Relaxed surfaces of Ta2V3Si (P63/mmc)

Miller indices refer to the conventional cell with roughly a = 4.9 Å, c = 8.3 Å. A slab's termination, or an adsorbate's site, needn't be the most stable one. Unless it was free, the lattice is the bulk crystal's, which may come from another functional.

A (10-13) slab (20 Si, 40 Ta and 60 V atoms), relaxed in PBEsol:
120
Lattice="9.7431 0 0 2.4358 15.1513 0 0 0 26.496" pbc="T T F"
Si 2.434 14.852 7.627
V 7.151 3.48 7.747
V 2.596 3.478 7.752
V 3.69 9.908 8.411
V 6.05 9.917 8.424
V 8.566 9.911 8.426
V 10.923 9.898 8.413
Ta 4.87 7.347 8.48
Ta 9.746 7.345 8.481
Si 2.429 5.773 8.643
Si 7.315 5.774 8.639
V 1.216 1.69 8.745
V 8.526 1.693 8.744
V 3.573 1.875 8.687
V 6.169 1.875 8.688
Ta 2.434 12.491 8.771
Ta 7.309 12.558 8.775
Ta 4.791 14.243 8.801
Ta 9.822 14.244 8.801
Ta 9.742 4.319 9.003
Ta 4.874 4.369 9
V 2.438 8.212 9.535
V 7.306 8.217 9.525
V 4.87 0.012 9.769
Si 4.87 11.628 9.808
Si 9.745 11.628 9.808
V 2.435 15.098 10.073
Ta 2.41 3.757 10.587
Ta 7.333 3.759 10.585
V 1.174 6.389 10.748
V 8.568 6.393 10.745
V 3.683 6.386 10.754
V 6.064 6.39 10.752
Si 4.871 2.294 10.865
Si 9.743 2.288 10.901
Ta 4.874 9.019 10.899
Ta 9.741 9.025 10.899
Ta 2.436 10.73 11.018
Ta 7.306 10.768 10.976
V 6.113 13.404 11.097
V 8.502 13.404 11.097
Ta 2.449 0.841 11.23
Ta 7.293 0.842 11.229
V 3.62 13.334 11.167
V 10.994 13.335 11.167
V 4.873 4.64 11.854
V 9.74 4.603 11.867
Si 2.434 8.11 12.091
Si 7.309 8.124 12.083
V 4.872 11.565 12.343
V 9.742 11.565 12.345
Ta 4.871 0.259 12.83
Ta 9.743 0.196 12.913
V 3.62 2.85 13.026
V 6.123 2.851 13.026
V 1.245 2.805 13.062
V 8.496 2.806 13.062
Ta 2.428 5.47 13.195
Ta 7.315 5.479 13.196
Si 4.872 13.916 13.248
Si 9.743 13.916 13.248
Ta 4.88 7.212 13.301
Ta 9.735 7.202 13.3
V 6.062 9.876 13.434
V 8.554 9.875 13.434
V 3.687 9.831 13.47
V 10.927 9.831 13.47
Ta 7.307 12.485 13.583
Ta 2.436 12.422 13.666
V 2.435 1.116 14.153
V 7.308 1.116 14.151
Si 4.873 4.572 14.405
Si 9.741 4.558 14.413
V 2.434 8.042 14.642
V 7.31 8.078 14.629
Ta 4.858 11.84 15.266
Ta 9.758 11.839 15.267
V 6.123 14.499 15.329
V 8.492 14.498 15.329
V 3.631 14.429 15.399
V 10.984 14.428 15.399
Ta 9.744 1.913 15.52
Ta 4.871 1.952 15.478
Ta 2.434 3.663 15.597
Ta 7.309 3.657 15.597
Si 2.436 10.387 15.631
Si 7.308 10.393 15.595
V 1.244 6.291 15.744
V 3.625 6.296 15.742
V 6.134 6.292 15.748
V 8.483 6.289 15.751
Ta 4.898 8.924 15.909
Ta 9.718 8.923 15.911
V 7.308 12.734 16.423
Si 2.437 1.054 16.688
Si 7.306 1.053 16.688
V 2.437 12.67 16.727
V 4.87 4.47 16.961
V 9.744 4.464 16.971
Ta 2.434 8.312 17.496
Ta 7.308 8.362 17.493
Ta 9.742 0.124 17.721
Ta 4.873 0.19 17.725
Ta 4.952 13.59 17.695
Ta 9.665 13.589 17.695
V 3.734 10.807 17.809
V 10.881 10.807 17.808
V 6.091 10.992 17.751
V 8.524 10.989 17.752
Si 4.878 6.908 17.853
Si 9.736 6.907 17.857
Ta 2.437 5.335 18.016
Ta 7.305 5.337 18.015
V 1.258 2.764 18.072
V 3.617 2.774 18.085
V 6.127 2.783 18.083
V 8.485 2.77 18.07
V 4.711 9.203 18.744
V 9.899 9.202 18.749
Si 7.309 12.981 18.869
